Relaxed structures: BeZn4S5

In BeZn4S5, every Zn atom was replaced by Mg or Cd. Each began in the structure of BeZn4S5, and the atoms and the lattice relaxed within its symmetry.

BeZn4S5 (I-4m2), relaxed in PBEsol+U (VASP):
{"group": "I-4m2", "cell": {"a": 3.661, "c": 26.109}, "sites": [["Be", "2a", 0, 0, 0], ["S", "2c", 0, 0.5, 0.25], ["S", "4f", 0, 0.5, 0.0432], ["S", "4f", 0, 0.5, 0.6467], ["Zn", "4e", 0, 0, 0.1984], ["Zn", "4e", 0, 0, 0.4049]]}

BeZn4S5 (I-4m2), relaxed in r2SCAN+rVV10 (our DFT code):
{"group": "I-4m2", "cell": {"a": 3.713, "c": 26.541}, "sites": [["Be", "2a", 0, 0, 0], ["S", "2c", 0, 0.5, 0.25], ["S", "4f", 0, 0.5, 0.042], ["S", "4f", 0, 0.5, 0.6462], ["Zn", "4e", 0, 0, 0.1981], ["Zn", "4e", 0, 0, 0.4057]]}

BeMg4S5 (I-4m2), relaxed in PBEsol (our DFT code):
{"group": "I-4m2", "cell": {"a": 3.834, "c": 28.136}, "sites": [["Be", "2a", 0, 0, 0], ["Mg", "4e", 0, 0, 0.1971], ["Mg", "4e", 0, 0, 0.4087], ["S", "2c", 0, 0.5, 0.25], ["S", "4f", 0, 0.5, 0.0381], ["S", "4f", 0, 0.5, 0.6441]]}

BeMg4S5 (I-4m2), relaxed in r2SCAN+rVV10 (our DFT code):
{"group": "I-4m2", "cell": {"a": 3.841, "c": 28.078}, "sites": [["Be", "2a", 0, 0, 0], ["Mg", "4e", 0, 0, 0.1972], ["Mg", "4e", 0, 0, 0.4083], ["S", "2c", 0, 0.5, 0.25], ["S", "4f", 0, 0.5, 0.0388], ["S", "4f", 0, 0.5, 0.6444]]}

BeCd4S5 (I-4m2), relaxed in r2SCAN (our DFT code):
{"group": "I-4m2", "cell": {"a": 3.951, "c": 29.298}, "sites": [["Be", "2a", 0, 0, 0], ["Cd", "4e", 0, 0, 0.1964], ["Cd", "4e", 0, 0, 0.4109], ["S", "2c", 0, 0.5, 0.25], ["S", "4f", 0, 0.5, 0.0351], ["S", "4f", 0, 0.5, 0.6427]]}

BeCd4S5 (I-4m2), relaxed in PBEsol+U (VASP):
{"group": "I-4m2", "cell": {"a": 3.929, "c": 29.004}, "sites": [["Be", "2a", 0, 0, 0], ["Cd", "4e", 0, 0, 0.1963], ["Cd", "4e", 0, 0, 0.4111], ["S", "2c", 0, 0.5, 0.25], ["S", "4f", 0, 0.5, 0.0348], ["S", "4f", 0, 0.5, 0.6426]]}

BeCd4S5 (I-4m2), relaxed in r2SCAN+rVV10 (our DFT code):
{"group": "I-4m2", "cell": {"a": 3.929, "c": 29.238}, "sites": [["Be", "2a", 0, 0, 0], ["Cd", "4e", 0, 0, 0.1963], ["Cd", "4e", 0, 0, 0.4109], ["S", "2c", 0, 0.5, 0.25], ["S", "4f", 0, 0.5, 0.0351], ["S", "4f", 0, 0.5, 0.6427]]}
